Relaxed crystal structures

HoRh3Ge7 (R-3c), relaxed in r2SCAN+rVV10:
{"group": "R-3c", "cell": {"a": 7.85, "c": 20.414}, "sites": [["Ho", "6b", 0, 0, 0], ["Rh", "18e", 0.3183, 0, 0.25], ["Ge", "6a", 0, 0, 0.25], ["Ge", "36f", 0.0127, 0.2088, 0.1355]]}

HoIr3Ge7 (R-3c), relaxed in r2SCAN+rVV10:
{"group": "R-3c", "cell": {"a": 7.834, "c": 20.665}, "sites": [["Ho", "6b", 0, 0, 0], ["Ir", "18e", 0.3194, 0, 0.25], ["Ge", "6a", 0, 0, 0.25], ["Ge", "36f", 0.0129, 0.2074, 0.1362]]}

HoRh3Si7 (R-3c), relaxed in r2SCAN+rVV10:
{"group": "R-3c", "cell": {"a": 7.568, "c": 19.812}, "sites": [["Ho", "6b", 0, 0, 0], ["Rh", "18e", 0.3206, 0, 0.25], ["Si", "6a", 0, 0, 0.25], ["Si", "36f", 0.0115, 0.2014, 0.1372]]}

HoAu3Al7 (R-3c), relaxed in r2SCAN+rVV10:
{"group": "R-3c", "cell": {"a": 8.014, "c": 20.883}, "sites": [["Ho", "6b", 0, 0, 0], ["Au", "18e", 0.3251, 0, 0.25], ["Al", "6a", 0, 0, 0.25], ["Al", "36f", 0.0101, 0.2056, 0.1371]]}

CaRh3Ge7 (R-3c), relaxed in r2SCAN+rVV10:
{"group": "R-3c", "cell": {"a": 7.854, "c": 20.598}, "sites": [["Ca", "6b", 0, 0, 0], ["Rh", "18e", 0.3182, 0, 0.25], ["Ge", "6a", 0, 0, 0.25], ["Ge", "36f", 0.0136, 0.2089, 0.1358]]}

HoAu3Ga7 (R-3c), relaxed in r2SCAN+rVV10:
{"group": "R-3c", "cell": {"a": 8.126, "c": 20.582}, "sites": [["Ho", "6b", 0, 0, 0], ["Au", "18e", 0.3173, 0, 0.25], ["Ga", "6a", 0, 0, 0.25], ["Ga", "36f", 0.0116, 0.2052, 0.1341]]}

HoAu3Al7 (R-3c), relaxed in PBEsol:
{"group": "R-3c", "cell": {"a": 8.003, "c": 20.923}, "sites": [["Ho", "6b", 0, 0, 0], ["Au", "18e", 0.3248, 0, 0.25], ["Al", "6a", 0, 0, 0.25], ["Al", "36f", 0.0102, 0.2073, 0.1368]]}
